Relaxed structures from a DFT study of the MnP-type NiSi(010) / 7 atomic planes of N-terminated rock-salt TiN(111) / bcc W(110) junction

They can include metastable forms and reference structures, such as a clean host or a free molecule. Learned potentials proposed many of the starting structures, and made any amorphous part.

The stack (60 N, 55 Ni, 55 Si, 45 Ti and 79 W atoms), relaxed in r2SCAN under constraints:
294
Lattice="7.687 0 0 1.9824 14.8598 0 0 0 43" pbc="T T F"
Si 1.626 0.151 6.5
Si 6.172 0.765 6.5
Ni 2.735 2.239 6.5
Ni 0.555 3.668 6.5
Si 5.965 3.866 6.5
Si 2.824 4.48 6.5
Ni 7.074 5.954 6.5
Ni 4.894 7.383 6.5
Si 2.617 7.581 6.5
Si 7.163 8.195 6.5
Ni 3.726 9.668 6.5
Ni 1.546 11.097 6.5
Si 6.956 11.296 6.5
Si 3.815 11.91 6.5
Ni 8.065 13.383 6.5
Ni 5.885 14.812 6.5
Ni 0.016 0.016 8.174
Si 4.266 1.489 8.174
Si 1.126 2.104 8.174
Ni 6.535 2.302 8.174
Ni 4.355 3.731 8.174
Si 0.918 5.204 8.174
Si 5.465 5.819 8.174
Ni 3.187 6.017 8.174
Ni 1.007 7.446 8.174
Si 5.257 8.919 8.174
Si 2.117 9.533 8.174
Ni 7.526 9.732 8.174
Ni 5.346 11.161 8.174
Si 1.91 12.634 8.174
Si 6.456 13.248 8.174
Ni 4.178 13.447 8.174
Si 1.626 0.151 9.849
Si 6.172 0.765 9.849
Ni 2.735 2.239 9.849
Ni 0.555 3.668 9.849
Si 5.965 3.866 9.849
Si 2.824 4.48 9.849
Ni 7.074 5.954 9.849
Ni 4.894 7.383 9.849
Si 2.617 7.581 9.849
Si 7.163 8.195 9.849
Ni 3.726 9.668 9.849
Ni 1.546 11.097 9.849
Si 6.956 11.296 9.849
Si 3.815 11.91 9.849
Ni 8.065 13.383 9.849
Ni 5.885 14.812 9.849
Si 5.288 8.988 11.449
Ni 7.691 0.043 11.55
Si 1.123 2.103 11.53
Ni 6.522 2.297 11.514
Ni 4.332 3.716 11.534
Si 0.912 5.19 11.535
Si 5.463 5.753 11.488
Ni 3.178 5.993 11.488
Ni 1.02 7.432 11.531
Si 2.149 9.499 11.53
Ni 7.553 9.757 11.493
Ni 5.347 11.202 11.51
Si 1.919 12.671 11.51
Si 6.441 13.299 11.545
Ni 4.168 13.469 11.528
Si 4.244 1.469 11.558
Ni 4.931 7.389 12.97
Si 7.11 8.155 13.085
Ni 1.554 11.103 13.098
Si 1.59 0.161 13.248
Si 6.126 0.834 13.248
Ni 2.714 2.245 13.214
Ni 0.549 3.651 13.195
Si 5.957 3.837 13.194
Ni 7.023 5.906 13.192
Si 2.696 7.465 13.194
Ni 3.768 9.617 13.206
Si 6.973 11.326 13.168
Si 3.831 11.881 13.196
Ni 8.041 13.42 13.19
Si 2.783 4.503 13.259
Ni 5.862 14.851 13.301
Ni 8.654 7.392 14.622
Si 2.059 9.51 14.717
Ni 7.508 9.648 14.679
Ni 4.394 3.809 14.8
Si 5.189 5.973 14.774
Ni 5.435 11.059 14.85
Si 1.922 12.651 14.805
Ni 7.609 0.057 14.89
Ni 6.561 2.386 14.93
Si 5.361 8.69 14.887
Si 6.389 13.236 14.896
Ni 4.135 13.424 14.881
Si 1.157 2.03 14.984
Si 0.724 5.138 14.956
Si 3.908 1.572 15.129
Ni 2.885 5.876 15.12
Ni 6.867 6.476 16.182
Ni 3.77 9.535 16.233
Si 5.784 0.713 16.336
Si 6.122 4.237 16.337
Ni 1.733 11.077 16.331
Si 2.221 7.816 16.421
Si 7.12 10.962 16.439
Si 3.995 11.785 16.437
Ni 8.011 13.287 16.395
Ni 0.572 3.555 16.57
Ni 4.513 7.238 16.573
Si 3.592 14.539 16.766
Ni 2.377 1.85 16.902
Si 2.803 4.843 17.118
N 2.892 0.217 17.992
N 5.688 1.201 18.015
N 3.329 3.347 17.988
N 1.241 5.077 18.025
N 3.772 6.068 18.036
N 6.469 7.111 17.955
N 1.547 8.056 18.01
N 6.849 10.225 17.996
N 2.403 14.122 18.03
N 0.708 2.229 18.135
N 6.028 4.172 18.067
N 4.184 9.105 18.087
N 4.532 12.127 18.06
N 7.258 13.107 18.129
N 1.867 11.134 18.208
Ti 7.481 8.507 18.939
Ti 7.163 5.587 19.003
Ti 2.504 9.536 19.048
Ti 3.992 1.578 19.068
Ti 6.744 2.547 19.08
Ti 4.818 7.507 19.111
Ti 5.176 10.454 19.091
Ti 5.63 13.486 19.075
Ti 8.325 14.431 19.084
Ti 2.13 6.527 19.237
Ti 7.91 11.511 19.184
Ti 2.895 12.479 19.193
Ti 1.282 0.649 19.254
Ti 1.707 3.524 19.273
Ti 4.472 4.503 19.26
N 5.88 8.821 20.335
N 7.32 0.904 20.431
N 2.386 1.892 20.438
N 5.063 2.856 20.391
N 7.742 3.874 20.417
N 5.495 5.846 20.39
N 8.149 6.848 20.35
N 3.178 7.818 20.41
N 8.536 9.782 20.374
N 3.552 10.793 20.405
N 6.215 11.809 20.402
N 8.928 12.815 20.422
N 3.942 13.782 20.45
N 6.618 14.794 20.369
N 2.783 4.857 20.466
Ti 5.67 1.25 21.622
Ti 6.116 4.203 21.64
Ti 6.518 7.179 21.576
Ti 1.497 8.181 21.593
Ti 4.205 9.15 21.611
Ti 6.881 10.153 21.62
Ti 1.888 11.139 21.639
Ti 4.582 12.134 21.647
Ti 7.26 13.136 21.643
Ti 2.973 0.248 21.659
Ti 0.695 2.219 21.681
Ti 3.396 3.211 21.672
Ti 1.113 5.197 21.654
Ti 3.817 6.181 21.679
Ti 2.25 14.109 21.678
N 7.54 8.512 22.843
N 1.305 0.578 22.914
N 4.009 1.576 22.908
N 6.705 2.567 22.906
N 1.73 3.563 22.914
N 4.454 4.545 22.894
N 7.145 5.547 22.869
N 2.156 6.54 22.859
N 4.864 7.528 22.852
N 2.533 9.494 22.852
N 5.217 10.48 22.85
N 7.898 11.472 22.859
N 2.898 12.462 22.883
N 5.585 13.459 22.887
N 8.268 14.461 22.896
Ti 5.493 5.906 24.034
Ti 8.199 6.879 24.028
Ti 3.197 7.861 24.032
Ti 5.881 8.853 24.021
Ti 8.563 9.839 24.031
Ti 3.567 10.818 24.033
Ti 6.235 11.801 24.038
Ti 7.315 0.92 24.078
Ti 2.331 1.912 24.103
Ti 5.03 2.911 24.087
Ti 7.745 3.908 24.072
Ti 2.783 4.905 24.06
Ti 8.905 12.788 24.055
Ti 3.909 13.787 24.069
Ti 6.604 14.781 24.069
N 6.127 4.311 25.331
N 1.165 5.289 25.324
N 3.881 6.268 25.323
N 6.583 7.251 25.321
N 1.58 8.224 25.325
N 4.256 9.192 25.332
N 6.919 10.17 25.335
N 1.891 11.149 25.342
N 2.864 0.262 25.391
N 5.575 1.272 25.384
N 0.627 2.298 25.374
N 3.386 3.316 25.359
N 4.542 12.135 25.353
N 7.193 13.127 25.365
N 2.164 14.123 25.38
W 3.853 1.59 26.637
W 6.619 2.579 26.618
W 1.727 3.578 26.614
W 4.505 4.595 26.612
W 7.231 5.602 26.609
W 2.256 6.586 26.617
W 4.961 7.564 26.631
W 7.645 8.55 26.641
W 2.622 9.529 26.646
W 5.27 10.511 26.648
W 7.908 11.496 26.649
W 1.127 0.6 26.66
W 2.854 12.478 26.654
W 5.485 13.47 26.659
W 8.124 14.465 26.666
W 4.639 0.51 28.932
W 6.898 4.248 28.934
W 1.711 5.188 28.94
W 4.117 8.875 28.934
W 6.667 9.795 28.917
W 1.54 10.719 28.904
W 4.105 11.648 28.897
W 6.671 12.579 28.896
W 9.231 13.512 28.9
W 4.092 14.443 28.911
W 7.147 1.435 28.96
W 1.944 2.366 28.979
W 4.415 3.308 28.961
W 4.22 6.118 28.959
W 6.736 7.039 28.958
W 1.578 7.958 28.95
W 0.719 0.497 31.176
W 3.236 1.426 31.175
W 5.749 2.363 31.172
W 0.576 3.299 31.177
W 3.094 4.232 31.184
W 5.615 5.161 31.178
W 8.137 6.092 31.172
W 2.975 7.028 31.174
W 5.503 7.96 31.175
W 8.033 8.888 31.172
W 2.88 9.815 31.167
W 5.417 10.739 31.161
W 7.955 11.663 31.157
W 2.804 12.587 31.157
W 5.338 13.51 31.162
W 7.866 14.434 31.17
W 4.534 0.518 33.406
W 7.06 1.446 33.406
W 1.899 2.375 33.406
W 4.425 3.304 33.406
W 6.951 4.233 33.406
W 1.79 5.161 33.406
W 4.317 6.09 33.406
W 6.843 7.019 33.406
W 1.682 7.948 33.406
W 4.208 8.876 33.406
W 6.734 9.805 33.406
W 1.573 10.734 33.406
W 4.099 11.663 33.406
W 6.625 12.591 33.406
W 9.151 13.52 33.406
W 3.99 14.449 33.406
W 0.691 0.518 35.643
W 3.217 1.446 35.643
W 5.743 2.375 35.643
W 0.582 3.304 35.643
W 3.108 4.233 35.643
W 5.634 5.161 35.643
W 8.16 6.09 35.643
W 2.999 7.019 35.643
W 5.525 7.948 35.643
W 8.051 8.876 35.643
W 2.89 9.805 35.643
W 5.416 10.734 35.643
W 7.943 11.663 35.643
W 2.782 12.591 35.643
W 5.308 13.52 35.643
W 7.834 14.449 35.643

The stack (60 N, 56 Ni, 56 Si, 45 Ti and 78 W atoms), relaxed in r2SCAN under constraints:
295
Lattice="7.687 0 0 1.9824 14.8598 0 0 0 43" pbc="T T F"
Si 1.626 0.151 6.5
Si 6.172 0.765 6.5
Ni 2.735 2.239 6.5
Ni 0.555 3.668 6.5
Si 5.965 3.866 6.5
Si 2.824 4.48 6.5
Ni 7.074 5.954 6.5
Ni 4.894 7.383 6.5
Si 2.617 7.581 6.5
Si 7.163 8.195 6.5
Ni 3.726 9.668 6.5
Ni 1.546 11.097 6.5
Si 6.956 11.296 6.5
Si 3.815 11.91 6.5
Ni 8.065 13.383 6.5
Ni 5.885 14.812 6.5
Ni 0.016 0.016 8.174
Si 4.266 1.489 8.174
Si 1.126 2.104 8.174
Ni 6.535 2.302 8.174
Ni 4.355 3.731 8.174
Si 0.918 5.204 8.174
Si 5.465 5.819 8.174
Ni 3.187 6.017 8.174
Ni 1.007 7.446 8.174
Si 5.257 8.919 8.174
Si 2.117 9.533 8.174
Ni 7.526 9.732 8.174
Ni 5.346 11.161 8.174
Si 1.91 12.634 8.174
Si 6.456 13.248 8.174
Ni 4.178 13.447 8.174
Si 1.626 0.151 9.849
Si 6.172 0.765 9.849
Ni 2.735 2.239 9.849
Ni 0.555 3.668 9.849
Si 5.965 3.866 9.849
Si 2.824 4.48 9.849
Ni 7.074 5.954 9.849
Ni 4.894 7.383 9.849
Si 2.617 7.581 9.849
Si 7.163 8.195 9.849
Ni 3.726 9.668 9.849
Ni 1.546 11.097 9.849
Si 6.956 11.296 9.849
Si 3.815 11.91 9.849
Ni 8.065 13.383 9.849
Ni 5.885 14.812 9.849
Ni 0.019 0.042 11.526
Si 4.216 1.498 11.538
Si 1.119 2.131 11.548
Ni 6.517 2.294 11.524
Ni 4.322 3.743 11.533
Si 0.916 5.191 11.545
Si 5.467 5.792 11.526
Ni 3.167 6.021 11.526
Ni 1.01 7.431 11.512
Si 5.267 8.938 11.501
Si 2.137 9.493 11.507
Ni 7.536 9.718 11.499
Ni 5.353 11.17 11.513
Si 1.966 12.674 11.476
Si 6.447 13.247 11.519
Ni 4.184 13.477 11.514
Ni 1.597 11.105 13.05
Si 6.093 0.723 13.145
Ni 4.86 7.367 13.111
Si 7.157 8.129 13.145
Ni 8.09 13.371 13.136
Si 1.589 0.204 13.247
Ni 2.688 2.274 13.246
Ni 0.562 3.665 13.237
Si 5.952 3.839 13.151
Ni 7.076 5.915 13.229
Si 2.607 7.624 13.222
Ni 3.749 9.682 13.178
Si 7.026 11.266 13.165
Si 3.894 11.923 13.204
Ni 5.836 14.805 13.197
Si 2.786 4.537 13.271
Ni 6.353 2.168 14.778
Ni 4.353 3.773 14.764
Si 5.3 8.875 14.813
Ni 7.501 9.593 14.784
Ni 5.529 11.136 14.839
Si 1.948 12.666 14.752
Si 6.513 13.209 14.848
Ni 7.676 0.075 14.914
Si 4.066 1.511 14.929
Si 5.375 5.968 14.871
Ni 1.065 7.517 14.908
Ni 4.199 13.438 14.9
Si 1.036 5.265 15.048
Ni 3.13 6.058 15.023
Si 2.096 9.904 14.957
Si 1.005 2.313 15.126
Ni 6.755 4.346 15.297
Si 6.023 0.694 16.432
Ni 4.771 7.395 16.425
Si 7.056 7.499 16.378
Ni 3.99 9.797 16.402
Ni 8.109 13.289 16.418
Ni 5.827 14.731 16.421
Si 2.535 8.051 16.502
Si 7.552 11.023 16.473
Ni 2.217 11.51 16.581
Si 4.539 12.024 16.632
Si 3.448 14.796 16.583
Ni 2.525 1.943 16.781
Ni 0.84 3.955 16.935
Si 5.777 3.364 17.094
Si 3.4 5.275 17.144
N 4.143 3.739 17.789
N 6.163 1.742 17.881
N 1.898 5.355 18.099
N 7.174 7.412 18.11
N 7.446 10.458 18.127
N 3.659 0.539 18.242
N 1.377 2.49 18.244
N 6.755 4.378 18.171
N 4.394 6.394 18.158
N 2.104 8.344 18.17
N 4.765 9.466 18.186
N 5.159 12.396 18.199
N 2.952 14.414 18.208
N 7.908 13.467 18.301
N 2.521 11.451 18.376
Ti 5.39 7.861 19.083
Ti 7.807 5.773 19.171
Ti 8.132 8.806 19.203
Ti 3.127 9.817 19.192
Ti 8.509 11.852 19.182
Ti 6.224 13.793 19.206
Ti 1.999 0.917 19.299
Ti 7.447 2.814 19.303
Ti 2.393 3.807 19.34
Ti 5.811 10.764 19.282
Ti 4.684 1.773 19.396
Ti 5.128 4.855 19.396
Ti 2.747 6.815 19.369
Ti 3.52 12.792 19.354
Ti 8.985 14.691 19.355
N 0.745 4.153 20.509
N 6.144 6.142 20.493
N 1.092 7.129 20.483
N 3.809 8.112 20.499
N 6.477 9.098 20.454
N 1.465 10.089 20.507
N 4.172 11.089 20.55
N 6.857 12.089 20.543
N 5.294 0.221 20.562
N 0.318 1.184 20.576
N 3.05 2.175 20.575
N 5.73 3.153 20.554
N 3.451 5.128 20.556
N 1.859 13.107 20.565
N 4.591 14.076 20.585
Ti 1.774 5.489 21.742
Ti 7.141 7.464 21.691
Ti 2.133 8.454 21.745
Ti 4.833 9.434 21.735
Ti 7.511 10.437 21.75
Ti 3.631 0.524 21.813
Ti 6.345 1.55 21.809
Ti 1.372 2.515 21.774
Ti 4.059 3.519 21.805
Ti 6.771 4.465 21.77
Ti 4.464 6.48 21.753
Ti 2.492 11.424 21.754
Ti 5.193 12.415 21.806
Ti 7.884 13.443 21.762
Ti 2.916 14.415 21.817
N 2.405 3.841 23.044
N 5.118 4.83 23.011
N 7.797 5.829 22.982
N 2.795 6.826 22.959
N 5.489 7.804 22.97
N 8.156 8.788 22.958
N 3.147 9.788 22.968
N 5.84 10.765 22.982
N 8.517 11.776 23.001
N 3.516 12.746 22.998
N 6.228 13.752 23.049
N 1.994 0.88 23.061
N 4.673 1.876 23.067
N 7.382 2.849 23.056
N 8.921 14.756 23.06
Ti 6.131 6.182 24.149
Ti 1.14 7.166 24.144
Ti 3.815 8.151 24.127
Ti 6.499 9.133 24.139
Ti 0.323 1.22 24.244
Ti 0.732 4.2 24.175
Ti 3.441 5.204 24.181
Ti 1.485 10.111 24.152
Ti 4.17 11.103 24.154
Ti 6.848 12.085 24.168
Ti 1.874 13.082 24.195
Ti 4.534 14.05 24.238
Ti 5.239 0.256 24.322
Ti 5.696 3.162 24.327
Ti 3.049 2.168 24.365
N 4.064 3.645 25.43
N 6.819 4.598 25.442
N 1.825 5.571 25.429
N 4.515 6.556 25.42
N 7.203 7.514 25.435
N 2.187 8.485 25.438
N 4.845 9.452 25.448
N 3.589 0.548 25.493
N 6.326 1.542 25.485
N 1.325 2.605 25.508
N 7.496 10.44 25.454
N 2.468 11.418 25.472
N 5.121 12.403 25.479
N 7.813 13.389 25.498
N 2.811 14.452 25.537
W 1.979 0.847 26.701
W 7.314 2.81 26.707
W 2.458 3.882 26.712
W 5.195 4.893 26.713
W 7.908 5.875 26.739
W 2.899 6.862 26.741
W 6.074 13.755 26.742
W 5.581 7.818 26.754
W 8.236 8.821 26.753
W 3.196 9.785 26.76
W 5.818 10.783 26.763
W 8.468 11.743 26.776
W 3.382 12.758 26.781
W 8.722 14.726 26.8
W 4.981 0.707 28.984
W 2.273 2.564 29.024
W 4.768 3.478 28.972
W 7.257 4.427 29.03
W 7.132 7.199 29.045
W 1.99 8.115 29.029
W 4.545 9.037 29.014
W 7.106 9.964 29.005
W 1.989 10.89 29.004
W 4.549 11.823 28.999
W 7.108 12.759 29.001
W 1.962 13.672 29.036
W 4.486 14.603 29.042
W 7.483 1.601 29.056
W 2.081 5.366 29.053
W 4.604 6.285 29.058
W 3.613 1.615 31.247
W 8.233 14.63 31.24
W 1.1 0.681 31.271
W 6.127 2.552 31.265
W 0.955 3.478 31.27
W 3.479 4.399 31.258
W 5.999 5.331 31.259
W 0.839 6.272 31.267
W 3.365 7.204 31.271
W 5.899 8.13 31.267
W 8.433 9.061 31.261
W 3.285 9.983 31.257
W 5.821 10.91 31.252
W 8.354 11.835 31.257
W 3.196 12.757 31.267
W 5.729 13.684 31.255
W 4.924 0.696 33.495
W 7.45 1.624 33.495
W 2.289 2.553 33.495
W 4.815 3.482 33.495
W 7.341 4.411 33.495
W 2.18 5.339 33.495
W 4.706 6.268 33.495
W 7.233 7.197 33.495
W 2.072 8.125 33.495
W 4.598 9.054 33.495
W 7.124 9.983 33.495
W 1.963 10.912 33.495
W 4.489 11.84 33.495
W 7.015 12.769 33.495
W 1.854 13.698 33.495
W 4.38 14.627 33.495
W 1.08 0.696 35.733
W 3.607 1.624 35.733
W 6.133 2.553 35.733
W 0.972 3.482 35.733
W 3.498 4.411 35.733
W 6.024 5.339 35.733
W 0.863 6.268 35.733
W 3.389 7.197 35.733
W 5.915 8.125 35.733
W 8.441 9.054 35.733
W 3.28 9.983 35.733
W 5.806 10.912 35.733
W 8.332 11.84 35.733
W 3.172 12.769 35.733
W 5.698 13.698 35.733
W 8.224 14.627 35.733

One of the parted halves (56 Ni and 56 Si atoms), relaxed in r2SCAN with the first 48 atoms held:
112
Lattice="7.687 0 0 1.9824 14.8598 0 0 0 43" pbc="T T F"
Si 1.626 0.151 6.5
Si 6.172 0.765 6.5
Ni 2.735 2.239 6.5
Ni 0.555 3.668 6.5
Si 5.965 3.866 6.5
Si 2.824 4.48 6.5
Ni 7.074 5.954 6.5
Ni 4.894 7.383 6.5
Si 2.617 7.581 6.5
Si 7.163 8.195 6.5
Ni 3.726 9.668 6.5
Ni 1.546 11.097 6.5
Si 6.956 11.296 6.5
Si 3.815 11.91 6.5
Ni 8.065 13.383 6.5
Ni 5.885 14.812 6.5
Ni 0.016 0.016 8.174
Si 4.266 1.489 8.174
Si 1.126 2.104 8.174
Ni 6.535 2.302 8.174
Ni 4.355 3.731 8.174
Si 0.918 5.204 8.174
Si 5.465 5.819 8.174
Ni 3.187 6.017 8.174
Ni 1.007 7.446 8.174
Si 5.257 8.919 8.174
Si 2.117 9.533 8.174
Ni 7.526 9.732 8.174
Ni 5.346 11.161 8.174
Si 1.91 12.634 8.174
Si 6.456 13.248 8.174
Ni 4.178 13.447 8.174
Si 1.626 0.151 9.849
Si 6.172 0.765 9.849
Ni 2.735 2.239 9.849
Ni 0.555 3.668 9.849
Si 5.965 3.866 9.849
Si 2.824 4.48 9.849
Ni 7.074 5.954 9.849
Ni 4.894 7.383 9.849
Si 2.617 7.581 9.849
Si 7.163 8.195 9.849
Ni 3.726 9.668 9.849
Ni 1.546 11.097 9.849
Si 6.956 11.296 9.849
Si 3.815 11.91 9.849
Ni 8.065 13.383 9.849
Ni 5.885 14.812 9.849
Ni 0.009 0.024 11.52
Si 4.278 1.497 11.504
Si 1.117 2.091 11.505
Ni 6.525 2.306 11.524
Ni 4.348 3.74 11.521
Si 0.93 5.211 11.505
Si 5.456 5.806 11.506
Ni 3.177 6.021 11.525
Ni 1.001 7.454 11.521
Si 5.27 8.926 11.506
Si 2.109 9.519 11.506
Ni 7.517 9.735 11.525
Ni 5.34 11.169 11.52
Si 1.922 12.642 11.504
Si 6.448 13.234 11.505
Ni 4.169 13.451 11.524
Ni 2.736 2.237 13.149
Ni 0.552 3.667 13.15
Ni 1.544 11.096 13.148
Ni 8.068 13.382 13.149
Ni 5.882 14.811 13.147
Si 1.623 0.159 13.203
Si 6.165 0.759 13.201
Si 5.962 3.873 13.204
Si 2.818 4.475 13.203
Ni 7.075 5.952 13.151
Ni 4.892 7.382 13.151
Si 2.615 7.586 13.206
Si 7.158 8.19 13.203
Ni 3.728 9.667 13.151
Si 6.953 11.302 13.204
Si 3.81 11.903 13.2
Si 4.263 1.503 14.839
Si 1.11 2.109 14.843
Si 0.915 5.219 14.842
Si 5.449 5.825 14.844
Si 5.257 8.937 14.841
Si 2.101 9.544 14.843
Si 1.91 12.649 14.838
Si 6.441 13.257 14.841
Ni 4.172 13.44 14.85
Ni 0.025 0.028 14.874
Ni 6.526 2.294 14.855
Ni 4.364 3.742 14.875
Ni 3.179 6.008 14.86
Ni 1.017 7.458 14.877
Ni 7.519 9.725 14.857
Ni 5.356 11.175 14.876
Ni 8.078 13.366 16.35
Ni 2.744 2.212 16.353
Ni 0.584 3.657 16.379
Ni 7.083 5.932 16.354
Ni 4.925 7.376 16.378
Ni 3.737 9.655 16.351
Ni 1.579 11.093 16.379
Ni 5.916 14.803 16.378
Si 1.693 0.213 16.479
Si 6.071 0.735 16.476
Si 6.033 3.933 16.477
Si 2.722 4.441 16.474
Si 2.689 7.657 16.473
Si 7.063 8.162 16.476
Si 7.028 11.369 16.473
Si 3.716 11.887 16.48

One of the parted halves (60 N, 45 Ti and 79 W atoms), relaxed in r2SCAN with the first 32 atoms held:
184
Lattice="7.687 0 0 1.9824 14.8598 0 0 0 43" pbc="T T F"
W 5.891 0.696 33.687
W 0.731 1.625 33.687
W 3.257 2.554 33.687
W 5.783 3.483 33.687
W 0.622 4.411 33.687
W 3.148 5.34 33.687
W 5.674 6.269 33.687
W 8.2 7.197 33.687
W 3.039 8.126 33.687
W 5.565 9.055 33.687
W 8.091 9.984 33.687
W 2.93 10.912 33.687
W 5.456 11.841 33.687
W 7.983 12.77 33.687
W 2.822 13.699 33.687
W 5.348 14.627 33.687
W 2.048 0.696 35.924
W 4.574 1.625 35.924
W 7.1 2.554 35.924
W 1.939 3.483 35.924
W 4.465 4.411 35.924
W 6.991 5.34 35.924
W 1.83 6.269 35.924
W 4.357 7.197 35.924
W 6.883 8.126 35.924
W 1.722 9.055 35.924
W 4.248 9.984 35.924
W 6.774 10.912 35.924
W 1.613 11.841 35.924
W 4.139 12.77 35.924
W 6.665 13.699 35.924
W 9.191 14.627 35.924
N 5.523 0.262 18.294
N 0.528 1.254 18.291
N 3.221 2.246 18.289
N 5.915 3.239 18.288
N 0.923 4.231 18.288
N 3.619 5.223 18.289
N 6.316 6.214 18.292
N 1.327 7.205 18.296
N 4.024 8.194 18.3
N 6.721 9.183 18.304
N 1.729 10.171 18.306
N 4.424 11.159 18.306
N 7.117 12.149 18.304
N 2.122 13.139 18.301
N 4.814 14.13 18.298
Ti 3.848 0.655 19.058
Ti 6.541 1.646 19.055
Ti 1.547 2.638 19.054
Ti 4.24 3.628 19.054
Ti 6.936 4.619 19.055
Ti 1.945 5.608 19.059
Ti 4.642 6.598 19.063
Ti 7.339 7.587 19.068
Ti 2.35 8.577 19.073
Ti 5.047 9.567 19.076
Ti 7.742 10.558 19.076
Ti 2.75 11.549 19.073
Ti 5.443 12.54 19.07
Ti 8.134 13.532 19.066
Ti 3.139 14.524 19.062
N 2.223 0.842 20.612
N 4.912 1.834 20.61
N 7.603 2.827 20.607
N 2.61 3.821 20.607
N 5.306 4.813 20.608
N 8.005 5.805 20.61
N 3.018 6.796 20.615
N 5.719 7.786 20.619
N 8.419 8.775 20.624
N 3.431 9.764 20.628
N 6.127 10.752 20.629
N 8.821 11.741 20.627
N 3.826 12.73 20.624
N 6.515 13.72 20.62
N 9.203 14.711 20.615
Ti 5.557 0.201 21.746
Ti 0.557 1.191 21.745
Ti 3.244 2.181 21.743
Ti 5.934 3.172 21.74
Ti 0.939 4.163 21.739
Ti 3.635 5.156 21.741
Ti 6.333 6.149 21.745
Ti 1.348 7.14 21.75
Ti 4.052 8.13 21.758
Ti 6.754 9.121 21.764
Ti 1.769 10.113 21.764
Ti 4.467 11.102 21.765
Ti 7.161 12.089 21.763
Ti 2.165 13.079 21.757
Ti 4.853 14.07 21.751
N 3.892 0.525 22.994
N 6.574 1.515 22.991
N 1.572 2.506 22.988
N 4.261 3.495 22.986
N 6.954 4.484 22.986
N 1.966 5.476 22.989
N 4.67 6.469 22.994
N 7.377 7.462 23
N 2.398 8.453 23.009
N 5.106 9.442 23.016
N 7.809 10.432 23.017
N 2.818 11.422 23.013
N 5.51 12.412 23.008
N 8.196 13.404 23.002
N 3.193 14.395 22.997
Ti 2.223 0.881 24.173
Ti 4.901 1.868 24.17
Ti 7.583 2.852 24.167
Ti 2.583 3.837 24.164
Ti 5.276 4.824 24.162
Ti 7.977 5.808 24.162
Ti 2.998 6.793 24.169
Ti 5.71 7.782 24.178
Ti 8.422 8.776 24.184
Ti 3.449 9.777 24.189
Ti 6.155 10.779 24.193
Ti 8.851 11.78 24.188
Ti 3.853 12.774 24.182
Ti 6.536 13.763 24.178
Ti 9.216 14.752 24.175
N 5.555 0.254 25.573
N 0.521 1.242 25.572
N 3.179 2.226 25.572
N 5.85 3.203 25.571
N 0.847 4.178 25.568
N 3.545 5.156 25.564
N 6.257 6.132 25.56
N 1.297 7.114 25.565
N 4.047 8.11 25.585
N 6.813 9.12 25.614
N 1.874 10.138 25.624
N 4.581 11.144 25.617
N 7.258 12.142 25.602
N 2.233 13.137 25.586
N 4.887 14.127 25.576
W 2.179 0.896 26.925
W 4.824 1.875 26.923
W 7.482 2.857 26.921
W 2.473 3.839 26.913
W 5.17 4.82 26.902
W 7.88 5.81 26.894
W 2.928 6.814 26.895
W 5.703 7.828 26.906
W 8.516 8.833 26.911
W 3.61 9.823 26.922
W 6.334 10.816 26.94
W 9.001 11.815 26.943
W 3.951 12.81 26.938
W 6.581 13.796 26.932
W 9.213 14.777 26.927
W 5.925 0.714 29.178
W 0.798 1.641 29.191
W 3.349 2.564 29.209
W 5.885 3.482 29.23
W 0.72 4.398 29.246
W 3.232 5.315 29.245
W 5.745 6.243 29.224
W 8.255 7.179 29.211
W 3.059 8.116 29.24
W 2.817 10.919 29.213
W 5.348 11.846 29.186
W 7.899 12.779 29.173
W 2.775 13.712 29.169
W 5.342 14.644 29.171
W 5.527 9.062 29.268
W 8.002 9.997 29.252
W 2.049 0.691 31.438
W 4.586 1.616 31.445
W 9.268 11.859 31.447
W 4.109 12.781 31.438
W 6.642 13.704 31.432
W 9.179 14.628 31.432
W 7.121 2.541 31.453
W 1.964 3.469 31.457
W 4.491 4.402 31.457
W 7.015 5.339 31.456
W 1.85 6.27 31.464
W 4.37 7.198 31.47
W 6.887 8.13 31.463
W 1.714 9.066 31.453
W 4.227 10.005 31.453
W 6.745 10.936 31.454
